Relaxed structures from a DFT study of SiH3SiH2 adsorbed on Si-terminated C54-TiSi2(111) precovered with 8.8 Si per nm²

They can include metastable forms and reference structures, such as a clean host or a free molecule. Learned potentials proposed many of the starting structures, and made any amorphous part.

A slab (H5Si62Ti24), relaxed in rev-vdW-DF2 with the first 30 atoms held:
91
Lattice="11.8869 0 0 -3.2621 11.4608 0 0 0 25" pbc="T T F"
Si 0.07 2.651 6
Si 6.014 2.651 6
Si 2.945 6.471 6
Si 8.889 6.471 6
Si -0.123 10.292 6
Si 5.82 10.292 6
Si 3.042 1.896 6.934
Si 8.986 1.896 6.934
Si -0.026 5.716 6.934
Si 5.917 5.716 6.934
Si 2.849 9.536 6.934
Si 8.792 9.536 6.934
Ti 5.072 0.384 7.256
Ti 11.016 0.384 7.256
Ti 2.004 4.204 7.256
Ti 7.947 4.204 7.256
Ti -1.065 8.024 7.256
Ti 4.879 8.024 7.256
Ti -0.968 3.448 8.19
Ti 4.975 3.448 8.19
Ti 1.907 7.269 8.19
Ti 7.85 7.269 8.19
Ti -1.162 11.089 8.19
Ti 4.782 11.089 8.19
Si 1.062 1.936 8.512
Si 7.005 1.936 8.512
Si 3.937 5.757 8.512
Si 9.88 5.757 8.512
Si 0.868 9.577 8.512
Si 6.812 9.577 8.512
Si 4.015 1.186 9.428
Si 9.957 1.187 9.428
Si 0.947 5.003 9.425
Si 6.892 5.002 9.426
Si -2.118 8.824 9.426
Si 3.825 8.821 9.432
Si 2.915 3.441 9.699
Si 8.858 3.442 9.704
Si -0.157 7.261 9.699
Si 5.793 7.259 9.703
Si 2.715 11.085 9.693
Si 8.664 11.078 9.7
Si -0.04 2.657 10.678
Si 5.906 2.657 10.682
Si 2.836 6.467 10.68
Si 8.779 6.471 10.687
Si -0.236 10.295 10.683
Si 5.717 10.294 10.713
Ti 2.023 1.16 10.991
Ti 7.971 1.158 11.006
Ti -1.045 4.979 10.986
Ti 4.901 4.984 10.987
Ti 1.82 8.787 10.979
Ti 7.776 8.79 10.983
Ti 4.919 0.398 11.926
Ti 10.89 0.399 11.924
Ti 1.861 4.198 11.924
Ti 7.809 4.205 11.935
Ti -1.198 8.03 11.935
Ti 4.732 8.024 11.952
Si 3.669 10.389 12.124
Si 3.922 2.752 12.172
Si 9.873 2.754 12.175
Si 0.856 6.547 12.161
Si 6.801 6.564 12.185
Si -2.214 10.383 12.182
Si 0.959 1.902 13.197
Si 6.887 1.893 13.193
Si 3.835 5.702 13.196
Si 9.781 5.702 13.2
Si 0.787 9.566 13.195
Si 6.852 9.611 13.215
Si 2.626 8.021 13.506
Si 2.863 0.428 13.574
Si 8.837 0.465 13.559
Si -0.191 4.25 13.563
Si 5.746 4.244 13.562
Si 8.628 8.033 13.564
Si 4.684 9.584 14.182
Si 4.793 1.974 14.345
Si 1.743 5.773 14.347
Si -1.317 9.598 14.345
Si 10.754 1.973 14.352
Si 7.691 5.776 14.36
H 1.727 11.093 16.311
Si 4.451 9.473 16.513
H 1.374 8.728 16.795
H 4.846 8.089 16.926
Si 2.219 9.921 17.097
H 5.399 10.456 17.124
H 2.131 10.237 18.555

A slab (H5Si62Ti24), relaxed in rev-vdW-DF2 with the first 30 atoms held:
91
Lattice="11.8869 0 0 -3.2621 11.4608 0 0 0 25" pbc="T T F"
Si 0.07 2.651 6
Si 6.014 2.651 6
Si 2.945 6.471 6
Si 8.889 6.471 6
Si -0.123 10.292 6
Si 5.82 10.292 6
Si 3.042 1.896 6.934
Si 8.986 1.896 6.934
Si -0.026 5.716 6.934
Si 5.917 5.716 6.934
Si 2.849 9.536 6.934
Si 8.792 9.536 6.934
Ti 5.072 0.384 7.256
Ti 11.016 0.384 7.256
Ti 2.004 4.204 7.256
Ti 7.947 4.204 7.256
Ti -1.065 8.024 7.256
Ti 4.879 8.024 7.256
Ti -0.968 3.448 8.19
Ti 4.975 3.448 8.19
Ti 1.907 7.269 8.19
Ti 7.85 7.269 8.19
Ti -1.162 11.089 8.19
Ti 4.782 11.089 8.19
Si 1.062 1.936 8.512
Si 7.005 1.936 8.512
Si 3.937 5.757 8.512
Si 9.88 5.757 8.512
Si 0.868 9.577 8.512
Si 6.812 9.577 8.512
Si 4.018 1.181 9.433
Si 9.963 1.184 9.426
Si 0.946 5.006 9.428
Si 6.888 5.008 9.428
Si -2.122 8.824 9.425
Si 3.824 8.822 9.426
Si 2.909 3.445 9.693
Si 8.858 3.438 9.7
Si -0.155 7.262 9.698
Si 5.79 7.262 9.704
Si 2.724 11.079 9.703
Si 8.662 11.081 9.699
Si -0.042 2.654 10.684
Si 5.911 2.653 10.713
Si 2.838 6.477 10.682
Si 8.779 6.477 10.678
Si -0.233 10.288 10.681
Si 5.711 10.291 10.686
Ti 2.015 1.147 10.981
Ti 7.97 1.149 10.981
Ti -1.046 4.98 10.991
Ti 4.903 4.978 11.008
Ti 1.832 8.804 10.988
Ti 7.774 8.8 10.987
Ti 4.927 0.383 11.95
Ti 10.882 0.389 11.935
Ti 1.851 4.218 11.928
Ti 7.82 4.22 11.925
Ti -1.208 8.019 11.924
Ti 4.74 8.026 11.935
Si 3.864 2.749 12.123
Si 9.865 2.743 12.181
Si 0.854 6.573 12.169
Si 6.805 6.575 12.175
Si -2.212 10.369 12.163
Si 3.733 10.385 12.184
Si 0.977 1.924 13.196
Si 7.046 1.97 13.21
Si 3.82 5.715 13.195
Si 9.777 5.722 13.197
Si 0.766 9.526 13.197
Si 6.713 9.523 13.2
Si 2.822 0.386 13.512
Si 8.822 0.392 13.564
Si -0.208 4.247 13.575
Si 5.768 4.283 13.565
Si 2.677 8.066 13.562
Si 8.627 8.07 13.563
Si 4.879 1.942 14.181
Si 10.761 1.957 14.346
Si 1.721 5.799 14.339
Si -1.326 9.595 14.347
Si 7.686 5.793 14.352
Si 4.622 9.596 14.359
H 1.652 2.753 16.442
Si 4.686 1.798 16.513
H 4.498 0.35 16.846
H 3.207 4.549 16.99
H 5.967 2.281 17.12
Si 2.876 3.112 17.221
H 2.619 2.892 18.676

A slab (H5Si62Ti24), relaxed in rev-vdW-DF2 with the first 30 atoms held:
91
Lattice="11.8869 0 0 -3.2621 11.4608 0 0 0 25" pbc="T T F"
Si 0.07 2.651 6
Si 6.014 2.651 6
Si 2.945 6.471 6
Si 8.889 6.471 6
Si -0.123 10.292 6
Si 5.82 10.292 6
Si 3.042 1.896 6.934
Si 8.986 1.896 6.934
Si -0.026 5.716 6.934
Si 5.917 5.716 6.934
Si 2.849 9.536 6.934
Si 8.792 9.536 6.934
Ti 5.072 0.384 7.256
Ti 11.016 0.384 7.256
Ti 2.004 4.204 7.256
Ti 7.947 4.204 7.256
Ti -1.065 8.024 7.256
Ti 4.879 8.024 7.256
Ti -0.968 3.448 8.19
Ti 4.975 3.448 8.19
Ti 1.907 7.269 8.19
Ti 7.85 7.269 8.19
Ti -1.162 11.089 8.19
Ti 4.782 11.089 8.19
Si 1.062 1.936 8.512
Si 7.005 1.936 8.512
Si 3.937 5.757 8.512
Si 9.88 5.757 8.512
Si 0.868 9.577 8.512
Si 6.812 9.577 8.512
Si 4.016 1.183 9.425
Si 9.96 1.182 9.427
Si 0.949 5.004 9.427
Si 6.893 5.001 9.433
Si -2.122 8.828 9.427
Si 3.821 8.826 9.427
Si 2.911 3.441 9.7
Si 8.862 3.44 9.705
Si -0.153 7.258 9.7
Si 5.782 7.264 9.691
Si 2.721 11.082 9.699
Si 8.664 11.082 9.702
Si 5.905 2.647 10.682
Si -0.04 2.652 10.686
Si 2.833 6.473 10.683
Si 8.788 6.476 10.712
Si -0.232 10.297 10.678
Si 5.71 10.297 10.682
Ti 2.023 1.159 10.983
Ti 7.969 1.163 10.989
Ti -1.044 4.972 10.99
Ti 4.891 4.967 10.984
Ti 1.829 8.8 10.99
Ti 7.777 8.8 10.999
Ti 4.929 0.377 11.923
Ti 10.878 0.386 11.933
Ti 1.869 4.209 11.937
Ti -1.188 8.039 11.922
Ti 4.725 8.036 11.926
Ti 7.801 4.204 11.956
Si 6.742 6.574 12.115
Si 3.923 2.727 12.162
Si 9.869 2.743 12.187
Si 0.855 6.562 12.182
Si -2.207 10.394 12.172
Si 3.727 10.39 12.178
Si 0.967 1.883 13.195
Si 6.902 1.88 13.196
Si 3.853 5.741 13.2
Si 9.913 5.79 13.226
Si 0.767 9.542 13.197
Si 6.694 9.535 13.187
Si 5.699 4.204 13.519
Si 8.646 8.114 13.543
Si 2.875 0.426 13.559
Si 8.815 0.422 13.566
Si -0.191 4.211 13.571
Si 2.668 8.066 13.573
Si 7.737 5.777 14.18
Si 4.807 1.95 14.344
Si 1.75 5.777 14.347
Si 10.766 1.946 14.355
Si -1.325 9.615 14.352
Si 4.606 9.607 14.35
H 7.269 2.621 16.532
Si 7.531 5.787 16.516
H 6.125 6.186 16.833
H 9.515 3.398 17.067
H 8.468 6.815 17.071
Si 8.059 3.635 17.294
H 7.754 3.51 18.751

A slab (H5Si62Ti24), relaxed in rev-vdW-DF2 with the first 30 atoms held:
91
Lattice="11.8869 0 0 -3.2621 11.4608 0 0 0 25" pbc="T T F"
Si 0.07 2.651 6
Si 6.014 2.651 6
Si 2.945 6.471 6
Si 8.889 6.471 6
Si -0.123 10.292 6
Si 5.82 10.292 6
Si 3.042 1.896 6.934
Si 8.986 1.896 6.934
Si -0.026 5.716 6.934
Si 5.917 5.716 6.934
Si 2.849 9.536 6.934
Si 8.792 9.536 6.934
Ti 5.072 0.384 7.256
Ti 11.016 0.384 7.256
Ti 2.004 4.204 7.256
Ti 7.947 4.204 7.256
Ti -1.065 8.024 7.256
Ti 4.879 8.024 7.256
Ti -0.968 3.448 8.19
Ti 4.975 3.448 8.19
Ti 1.907 7.269 8.19
Ti 7.85 7.269 8.19
Ti -1.162 11.089 8.19
Ti 4.782 11.089 8.19
Si 1.062 1.936 8.512
Si 7.005 1.936 8.512
Si 3.937 5.757 8.512
Si 9.88 5.757 8.512
Si 0.868 9.577 8.512
Si 6.812 9.577 8.512
Si 4.019 1.184 9.426
Si 9.962 1.181 9.432
Si 0.945 5.008 9.428
Si 6.89 5.006 9.428
Si -2.12 8.822 9.426
Si 3.821 8.823 9.425
Si 2.914 3.438 9.7
Si 8.852 3.444 9.693
Si -0.154 7.262 9.704
Si 5.789 7.262 9.698
Si 2.717 11.081 9.699
Si 8.667 11.079 9.704
Si -0.033 2.653 10.713
Si 5.901 2.654 10.683
Si 2.835 6.477 10.678
Si 8.781 6.477 10.682
Si -0.233 10.292 10.687
Si 5.711 10.287 10.68
Ti 7.957 1.146 10.979
Ti 2.026 1.15 10.984
Ti -1.041 4.978 11.006
Ti 4.898 4.981 10.991
Ti 1.829 8.8 10.986
Ti 7.776 8.804 10.987
Ti 4.939 0.39 11.935
Ti 1.878 4.219 11.924
Ti 7.794 4.218 11.926
Ti -1.203 8.026 11.935
Ti 4.735 8.018 11.923
Ti 10.869 0.384 11.952
Si 9.806 2.749 12.125
Si 3.923 2.743 12.182
Si 0.861 6.574 12.175
Si 6.797 6.572 12.172
Si -2.211 10.385 12.185
Si 3.73 10.368 12.161
Si 6.924 1.926 13.195
Si 1.102 1.972 13.217
Si 3.833 5.722 13.197
Si 9.761 5.713 13.193
Si 0.769 9.522 13.2
Si 6.709 9.522 13.196
Si 8.762 0.38 13.506
Si 2.879 0.392 13.564
Si 5.737 4.249 13.574
Si -0.175 4.286 13.558
Si 2.683 8.07 13.562
Si 8.621 8.064 13.562
Si 10.82 1.944 14.182
Si 4.819 1.957 14.344
Si 7.668 5.795 14.345
Si 4.617 9.593 14.347
Si 1.742 5.794 14.352
Si -1.321 9.596 14.36
H 7.833 3.451 16.27
Si 10.57 1.859 16.513
H 7.497 1.09 16.785
H 10.974 0.484 16.949
Si 8.33 2.294 17.076
H -0.382 2.859 17.118
H 8.23 2.63 18.528
